Relaxed structures: Fm-3m Al(100) on Pm-3m RuAl(100)

9 cells of Al(100) on 8 of RuAl(100), with [01-1] along [011]; the film is strained by −0.2% and −0.2% in the plane and +0.3% along its normal. The learned potential PET-MAD placed the film on the substrate, for up to three pairs of terminations. DFT then relaxed up to 6 Å on each side of the interface, with the rest of the substrate held and the rest of the film rigid, and the same atoms of each slab alone.

The interface (Al86Ru32), relaxed in r2SCAN+rVV10:
118
Lattice="5.9573 5.9573 0 -5.9573 5.9573 0 0 0 35.84" pbc="T T F"
Al -1.488 1.49 6.855
Al 1.49 1.49 6.855
Al -4.467 4.469 6.855
Al -1.488 4.469 6.855
Al 1.49 4.469 6.855
Al 4.469 4.469 6.855
Al -1.488 7.448 6.855
Al 1.49 7.448 6.855
Ru -2.978 2.977 8.121
Ru 0.001 2.977 8.121
Ru -5.957 5.956 8.121
Ru -2.978 5.956 8.121
Ru 0.001 5.956 8.121
Ru 2.979 5.956 8.121
Ru -2.978 8.934 8.121
Ru 0.001 8.934 8.121
Al -1.488 1.489 9.678
Al -4.467 4.468 9.678
Al -1.488 4.468 9.678
Al 1.49 4.468 9.678
Al -4.467 7.446 9.678
Al -1.488 7.446 9.678
Al 1.49 7.446 9.678
Al -1.488 10.425 9.678
Ru 0 0 11.127
Ru -2.978 2.978 11.127
Ru 0 2.978 11.127
Ru 2.979 2.978 11.127
Ru -2.978 5.957 11.127
Ru 0 5.957 11.127
Ru 2.979 5.957 11.127
Ru 0 8.936 11.127
Al -4.439 4.475 12.606
Al -1.511 4.47 12.609
Al 1.512 4.471 12.609
Al 4.44 4.475 12.606
Al -4.446 7.443 12.612
Al -1.513 7.445 12.607
Al 1.514 7.445 12.607
Al 4.447 7.443 12.612
Ru -2.974 2.98 14.13
Ru 0.001 2.975 14.074
Ru 2.975 2.98 14.13
Ru -5.957 5.956 14.082
Ru -2.978 5.959 14.142
Ru 0.001 5.958 14.062
Ru 2.979 5.959 14.142
Ru 0.001 8.953 14.05
Al -1.406 1.493 15.609
Al 1.408 1.493 15.608
Al -1.416 4.45 15.596
Al 1.418 4.451 15.597
Al -1.42 7.48 15.575
Al 1.422 7.48 15.576
Al -1.429 10.425 15.601
Al 1.431 10.425 15.601
Ru -2.95 2.973 17.018
Ru 2.952 2.973 17.017
Ru -2.948 5.979 16.984
Ru 2.951 5.979 16.984
Ru 0.001 5.974 17.122
Ru 0.001 8.953 17.225
Ru 0.001 2.975 17.348
Ru 0.001 11.912 17.27
Al -4.235 4.492 18.407
Al 4.238 4.492 18.409
Al -1.53 4.539 18.478
Al 1.532 4.539 18.478
Al -4.314 7.436 18.474
Al -1.557 7.411 18.461
Al 1.559 7.41 18.459
Al 4.316 7.436 18.476
Al 0.003 9.151 19.783
Al 0.003 11.841 19.954
Al 0.002 2.955 20.267
Al 0.007 6.78 20.939
Al -1.954 4.856 21.119
Al 1.966 4.852 21.117
Al -3.872 6.881 21.142
Al 3.882 6.88 21.144
Al -2.135 8.837 21.074
Al 2.148 8.839 21.068
Al 0.006 0.86 22.968
Al 0.006 8.865 22.97
Al -1.907 2.869 23.067
Al 1.919 2.869 23.069
Al -3.983 4.842 23.065
Al 0.006 4.846 23.06
Al 3.995 4.842 23.066
Al -1.929 6.877 23.096
Al 1.94 6.877 23.095
Al 0.006 2.88 25.034
Al -1.98 4.866 25.034
Al 1.992 4.866 25.034
Al -3.966 6.852 25.034
Al 0.006 6.852 25.034
Al 3.977 6.852 25.034
Al -1.98 8.838 25.034
Al 1.992 8.838 25.034
Al 0.006 10.823 25.034
Al 0.006 0.894 27.05
Al -1.98 2.88 27.05
Al 1.991 2.88 27.05
Al -3.966 4.865 27.05
Al 0.006 4.865 27.05
Al 3.977 4.865 27.05
Al -1.98 6.851 27.05
Al 1.991 6.851 27.05
Al 0.006 8.837 27.05
Al 0.007 2.878 29.081
Al -1.979 4.864 29.081
Al 1.993 4.864 29.081
Al -3.965 6.85 29.081
Al 0.007 6.85 29.081
Al 3.978 6.85 29.081
Al -1.979 8.836 29.081
Al 1.993 8.836 29.081
Al 0.007 10.821 29.081

The strained slab of Fm-3m Al(100) alone (Al54), relaxed in r2SCAN+rVV10:
54
Lattice="5.9573 5.9573 0 -5.9573 5.9573 0 0 0 24" pbc="T T F"
Al 0.013 0.926 7.122
Al -1.972 2.912 7.122
Al 1.999 2.912 7.122
Al -3.958 4.898 7.122
Al 0.013 4.898 7.122
Al 3.985 4.898 7.122
Al -1.972 6.883 7.122
Al 1.999 6.883 7.122
Al 0.013 8.869 7.122
Al 0.013 2.912 9.071
Al -1.973 4.898 9.071
Al 1.999 4.898 9.071
Al -3.958 6.883 9.071
Al 0.013 6.883 9.071
Al 3.985 6.883 9.071
Al -1.973 8.869 9.071
Al 1.999 8.869 9.071
Al 0.013 10.855 9.071
Al 0.013 0.926 10.981
Al -1.973 2.912 10.981
Al 1.999 2.912 10.981
Al -3.958 4.898 10.981
Al 0.013 4.898 10.981
Al 3.985 4.898 10.981
Al -1.973 6.883 10.981
Al 1.999 6.883 10.981
Al 0.013 8.869 10.981
Al 0.013 2.912 13.011
Al -1.973 4.898 13.011
Al 1.998 4.898 13.011
Al -3.959 6.884 13.011
Al 0.013 6.884 13.011
Al 3.984 6.884 13.011
Al -1.973 8.869 13.011
Al 1.998 8.869 13.011
Al 0.013 10.855 13.011
Al 0.012 0.925 15.027
Al -1.973 2.911 15.027
Al 1.998 2.911 15.027
Al -3.959 4.897 15.027
Al 0.012 4.897 15.027
Al 3.984 4.897 15.027
Al -1.973 6.883 15.027
Al 1.998 6.883 15.027
Al 0.012 8.868 15.027
Al 0.014 2.91 17.058
Al -1.972 4.896 17.058
Al 1.999 4.896 17.058
Al -3.958 6.881 17.058
Al 0.014 6.881 17.058
Al 3.985 6.881 17.058
Al -1.972 8.867 17.058
Al 1.999 8.867 17.058
Al 0.014 10.853 17.058
